Relaxed structures: P63/mmc InGaO3(10-12) on Fm-3m SrTe(100)

2 cells of InGaO3(10-12) on 4 of SrTe(100), with [1-210] along [001]; the film is strained by +0.5% and +0.2% in the plane and −0.3% along its normal. The learned potential PET-MAD placed the film on the substrate, for up to three pairs of terminations. DFT then relaxed up to 6 Å on each side of the interface, with the rest of the substrate held and the rest of the film rigid, and the same atoms of each slab alone.

The interface (28 Ga, 28 In, 84 O, 24 Sr and 24 Te atoms), relaxed in r2SCAN+rVV10:
188
Lattice="4.723 4.723 0 -9.446 9.446 0 0 0 50.4" pbc="T T F"
Te 0.004 0.004 6.818
Te -4.719 4.727 6.818
Te 0.004 4.727 6.818
Te -4.719 9.45 6.818
Sr -2.355 2.364 6.944
Sr -7.078 7.087 6.944
Sr -2.355 7.087 6.944
Sr -7.078 11.81 6.944
Te -2.358 2.366 10.203
Te 2.365 2.366 10.203
Sr -4.716 4.728 10.16
Sr 0.007 4.728 10.16
Te -7.081 7.089 10.203
Te -2.358 7.089 10.203
Sr -9.439 9.45 10.16
Sr -4.716 9.45 10.16
Te 0 0 13.51
Sr -2.361 2.361 13.51
Sr 2.361 2.361 13.51
Te -4.723 4.723 13.51
Te 0 4.723 13.51
Sr -7.085 7.085 13.51
Sr -2.361 7.085 13.51
Te -4.723 9.446 13.51
Sr 0 0 16.85
Te -2.362 2.362 16.85
Te 2.361 2.361 16.85
Sr -4.723 4.723 16.85
Sr 0 4.723 16.85
Te -7.085 7.085 16.85
Te -2.361 7.085 16.85
Sr -4.723 9.446 16.85
Te -4.749 9.475 20.114
Sr -2.358 2.36 20.22
Sr 2.322 2.405 20.207
Te -4.718 4.721 20.197
Te -0.039 4.764 20.199
Sr -7.072 7.076 20.158
Sr -2.39 7.116 20.166
Te -9.432 9.436 20.232
Sr -4.829 9.563 23.359
Te -2.446 2.449 23.53
Te -6.898 6.907 23.478
Te 2.316 2.418 23.578
Sr -4.649 4.652 23.568
Sr -0.03 4.758 23.587
Te -2.535 7.265 23.598
Sr -9.297 9.31 23.67
O -0.848 0.868 25.538
O -5.343 10.092 25.74
O 0.537 4.201 25.831
O -8.206 8.233 25.951
O -3.458 5.695 26.276
O -0.945 8.208 26.27
Ga -6.601 8.947 26.475
Ga -4.196 11.35 26.473
In 0.15 2.276 26.625
In 2.462 4.597 26.62
In -3.124 7.873 26.551
In -5.486 5.512 26.934
O -5.35 7.667 27.096
O -2.917 10.098 27.096
Ga -2.349 4.704 27.37
Ga 0.044 7.098 27.367
O 1.739 3.01 28.006
O -1.162 3.442 27.993
O 1.305 5.908 27.989
O -0.628 0.656 28.141
O -1.456 6.206 28.097
O -7.3 9.745 28.058
O -4.995 12.049 28.057
O -3.865 3.889 28.196
O -3.236 7.986 28.875
Ga -8.824 8.85 28.853
Ga -6.453 11.203 28.894
O -5.624 5.651 29.072
In 0.509 4.238 29.3
In -5.379 7.795 29.336
In -3.044 10.13 29.336
In -1.819 1.842 29.382
O -7.546 7.574 29.702
O -5.166 9.917 29.739
Ga -2.025 6.774 29.816
Ga -4.375 4.4 29.917
O -0.283 2.71 30.646
O 2.037 5.03 30.645
O -0.751 5.496 30.594
O -7.026 11.772 30.632
O -3.107 3.129 30.651
O -3.458 5.873 30.67
O -1.125 8.206 30.67
O -9.387 9.41 30.662
Ga 0.954 1.432 31.502
Ga 3.316 3.793 31.502
O -5.313 7.712 31.527
O -2.951 10.073 31.527
In -1.554 3.938 31.931
In 0.807 6.3 31.931
In -7.456 7.481 31.929
In -5.095 9.842 31.929
O -7.237 9.613 32.333
O -4.876 11.975 32.333
Ga -4.061 6.447 32.359
Ga -1.699 8.809 32.359
O 0.367 2.018 33.232
O 2.729 4.38 33.232
O -2.811 5.185 33.2
O -5.533 5.56 33.217
O -0.45 7.546 33.2
O -3.172 7.921 33.217
O -2.357 2.392 33.251
O 0.005 4.754 33.251
Ga -1.106 1.13 34.09
Ga 1.256 3.492 34.09
O -7.373 7.41 34.115
O -5.012 9.772 34.115
In -3.614 3.637 34.52
In -1.253 5.998 34.52
In -7.155 9.541 34.517
In -4.793 11.902 34.517
Ga -6.121 6.146 34.947
Ga -3.759 8.508 34.947
O -9.298 9.312 34.921
O -6.936 11.673 34.921
O -1.693 1.717 35.82
O 0.669 4.078 35.82
O -2.055 4.452 35.839
O -4.871 4.884 35.788
O 0.306 6.814 35.839
O -2.51 7.245 35.788
O -5.232 7.62 35.806
O -2.87 9.982 35.806
Ga -0.804 3.191 36.678
Ga 1.557 5.552 36.678
O -7.072 9.471 36.703
O -4.71 11.832 36.703
In -3.313 5.697 37.108
In -0.952 8.058 37.108
In -9.215 9.24 37.105
In -6.853 11.601 37.105
O 0.45 1.926 37.509
O 2.811 4.287 37.509
Ga -5.82 8.206 37.535
Ga -3.458 10.568 37.535
O -1.409 3.797 38.351
O -4.133 4.157 38.444
O 0.952 6.158 38.351
O -1.771 6.519 38.444
O -4.554 6.941 38.41
O -7.28 7.306 38.396
O -2.193 9.303 38.41
O -4.918 9.668 38.396
Ga -2.853 2.879 39.132
Ga -0.492 5.241 39.132
O -9.129 9.152 39.293
O -6.768 11.513 39.293
In 0.566 1.818 39.691
In 2.927 4.179 39.691
In -5.423 5.447 39.726
In -3.061 7.808 39.726
O -1.597 1.62 39.977
O 0.765 3.981 39.977
Ga -7.851 7.877 40.174
Ga -5.489 10.239 40.174
O -3.315 3.343 40.912
O -0.953 5.704 40.912
O -6.612 6.641 40.993
O -4.251 9.003 40.993
O -7.02 9.408 40.964
O -4.659 11.77 40.964
O -3.737 6.124 41.096
O -1.375 8.485 41.096
Ga -2.511 4.9 41.657
Ga -0.15 7.262 41.657
O 0.407 1.979 41.951
O 2.769 4.34 41.951
In -1.78 1.807 42.123
In 0.582 4.168 42.123
In -5.031 7.416 42.512
In -2.669 9.777 42.512
Ga -7.735 10.125 42.597
Ga -5.374 12.486 42.597
O -1.462 3.852 42.774
O 0.899 6.213 42.774
O -8.753 8.781 43.247
O -6.392 11.143 43.247
O -5.917 5.94 43.55
O -3.556 8.302 43.55

The strained slab of P63/mmc InGaO3(10-12) alone (28 Ga, 28 In and 84 O atoms), relaxed in r2SCAN+rVV10:
140
Lattice="4.723 4.723 0 -9.446 9.446 0 0 0 32" pbc="T T F"
O -1.348 1.387 6.977
O 1.014 3.748 6.978
O -7.932 7.959 7.266
O -5.57 10.32 7.266
O -3.428 5.817 7.766
O -1.066 8.179 7.766
Ga -6.594 8.982 7.915
Ga -4.233 11.344 7.915
In 0.124 2.275 8.002
In 2.486 4.637 8.002
In -5.474 5.503 8.38
In -3.113 7.864 8.38
O -5.301 7.691 8.565
O -2.94 10.053 8.565
Ga -2.377 4.767 8.867
Ga -0.016 7.128 8.867
O -1.152 3.543 9.429
O 1.209 5.904 9.429
O -0.638 0.664 9.543
O 1.723 3.025 9.543
O -7.32 9.709 9.539
O -4.959 12.07 9.539
O -3.92 3.948 9.619
O -1.558 6.309 9.619
Ga -8.85 8.877 10.335
Ga -6.489 11.239 10.335
O -5.652 5.681 10.53
O -3.291 8.042 10.53
In -1.834 1.861 10.791
In 0.528 4.222 10.791
In -5.455 7.845 10.821
In -3.093 10.206 10.821
O -7.572 7.601 11.214
O -5.211 9.963 11.214
Ga -4.399 4.426 11.382
Ga -2.038 6.788 11.382
O -0.332 2.719 12.114
O -3.124 3.148 12.081
O 2.03 5.08 12.114
O -0.762 5.509 12.081
O -9.414 9.438 12.126
O -7.052 11.799 12.127
O -3.48 5.869 12.166
O -1.119 8.23 12.166
Ga 0.929 1.458 12.98
Ga 3.291 3.819 12.98
O -5.338 7.738 13.006
O -2.976 10.1 13.006
In -1.579 3.964 13.41
In 0.782 6.326 13.41
In -7.481 7.507 13.408
In -5.12 9.869 13.408
Ga -4.086 6.474 13.838
Ga -1.724 8.835 13.838
O -7.262 9.639 13.812
O -4.901 12.001 13.812
O 0.342 2.045 14.711
O -2.381 2.419 14.729
O 2.704 4.406 14.711
O -0.02 4.78 14.729
O -2.836 5.211 14.679
O -5.558 5.586 14.696
O -0.475 7.573 14.679
O -3.197 7.948 14.696
Ga -1.131 1.157 15.569
Ga 1.231 3.518 15.569
O -7.398 7.437 15.594
O -5.037 9.798 15.594
In -3.639 3.663 15.998
In -1.278 6.025 15.998
In -7.18 9.567 15.996
In -4.818 11.929 15.996
Ga -6.146 6.173 16.426
Ga -3.784 8.534 16.426
O -9.323 9.338 16.4
O -6.961 11.7 16.4
O -1.718 1.743 17.299
O 0.644 4.105 17.299
O -2.08 4.479 17.318
O -4.896 4.91 17.267
O 0.281 6.84 17.318
O -2.535 7.272 17.267
O -5.257 7.646 17.284
O -2.895 10.008 17.284
Ga -0.829 3.217 18.157
Ga 1.532 5.578 18.157
O -7.097 9.497 18.182
O -4.735 11.858 18.182
In -3.338 5.723 18.586
In -0.977 8.085 18.586
In -9.24 9.266 18.584
In -6.878 11.627 18.584
O 0.425 1.952 18.988
O 2.786 4.314 18.988
Ga -5.845 8.233 19.014
Ga -3.483 10.594 19.014
O -1.434 3.823 19.83
O 0.927 6.184 19.83
O -4.158 4.184 19.923
O -1.796 6.545 19.923
O -4.579 6.967 19.889
O -7.305 7.333 19.875
O -2.218 9.329 19.889
O -4.943 9.694 19.875
Ga -2.878 2.905 20.611
Ga -0.517 5.267 20.611
O -9.154 9.178 20.772
O -6.793 11.54 20.772
In 0.541 1.844 21.17
In 2.902 4.206 21.17
In -5.448 5.473 21.205
In -3.086 7.835 21.205
O -1.622 1.646 21.456
O 0.74 4.008 21.456
Ga -7.876 7.904 21.652
Ga -5.514 10.265 21.652
O -3.34 3.369 22.39
O -0.978 5.731 22.39
O -7.045 9.435 22.443
O -4.684 11.796 22.443
O -6.637 6.668 22.472
O -4.276 9.029 22.472
O -3.762 6.15 22.575
O -1.4 8.511 22.575
Ga -2.536 4.926 23.136
Ga -0.175 7.288 23.136
O 0.382 2.005 23.43
O 2.744 4.367 23.43
In -1.805 1.833 23.602
In 0.557 4.195 23.602
In -5.056 7.442 23.99
In -2.694 9.803 23.99
Ga -7.76 10.151 24.076
Ga -5.399 12.513 24.076
O -1.487 3.878 24.253
O 0.874 6.24 24.253
O -8.778 8.808 24.725
O -6.417 11.169 24.725
O -5.942 5.967 25.028
O -3.581 8.328 25.028
